Relaxed point defects in MgZn2CdO4 (Pm)

Each is one defect in a periodic cell, named by the atoms that it adds and removes. Nearby atoms may have rearranged, and its site needn't be the most stable one. Unless it was free, the lattice is the bulk crystal's, which may come from another functional.

One O vacancy (Cd8Mg8O31Zn16), relaxed in r2SCAN:
63
Lattice="-5.7954 -6.6262 5.3257 5.7954 -6.6262 -5.3257 5.8166 6.6262 5.3485" pbc="T T T"
O 5.779 -6.622 -3.318
Cd 7.931 -3.614 -2.774
Zn 4.893 -4.97 -2.654
O 4.842 -4.97 -0.659
O 4.835 -1.652 -0.659
O 1.911 -9.952 -0.456
O 1.891 -6.627 -0.457
O 1.891 -3.312 -0.457
O 7.722 -3.302 -0.504
Zn 2.947 -8.267 -0.01
Mg 5.771 -6.629 -0.041
Zn 2.951 -4.97 -0.004
Mg 5.771 -3.31 -0.041
Zn 2.947 -1.673 -0.01
Zn 8.741 -1.663 -0.025
Mg 11.562 0.001 0.045
O 8.886 -1.617 1.942
O -0.017 -9.944 2.008
O 3.026 -8.366 1.955
O -0.15 -6.622 1.982
O 5.664 -6.639 1.957
O 3.043 -4.97 1.96
O -0.15 -3.317 1.982
O 5.664 -3.3 1.957
O 3.026 -1.574 1.955
O 5.598 0.052 1.996
O 8.911 1.657 1.951
Cd 2.136 0.301 2.552
Zn -0.923 -8.32 2.669
Cd 1.91 -6.673 2.678
Zn -0.976 -4.97 2.674
Zn 4.85 -4.97 2.675
Cd 1.91 -3.267 2.678
Cd 7.721 -3.278 2.666
Zn 4.83 -1.662 2.687
Zn -0.923 -1.619 2.669
Cd 7.687 0.028 2.668
Zn 4.671 1.657 2.688
Cd 7.687 3.285 2.668
O -1.007 -4.97 4.695
O 4.87 -4.97 4.677
O -0.961 -1.661 4.667
O 4.863 -1.669 4.677
O 4.843 1.657 4.674
O 4.863 4.982 4.677
O 1.927 -0.011 4.822
O -3.884 -6.614 4.87
O 1.89 -6.616 4.898
O 1.89 -3.323 4.898
Mg -0.069 -6.624 5.335
Zn -2.885 -4.97 5.293
Zn 2.963 -4.97 5.318
Mg -0.069 -3.315 5.335
Zn 2.946 -1.65 5.301
Mg 5.747 0 5.347
Zn 2.929 1.657 5.319
Mg 5.747 3.313 5.347
Mg 5.766 -3.314 5.371
O -0.197 -3.365 7.322
O 3.091 -1.697 7.268
O 3.048 1.657 7.278
Zn -0.966 -1.651 8.012
Cd 1.926 -0.035 7.992
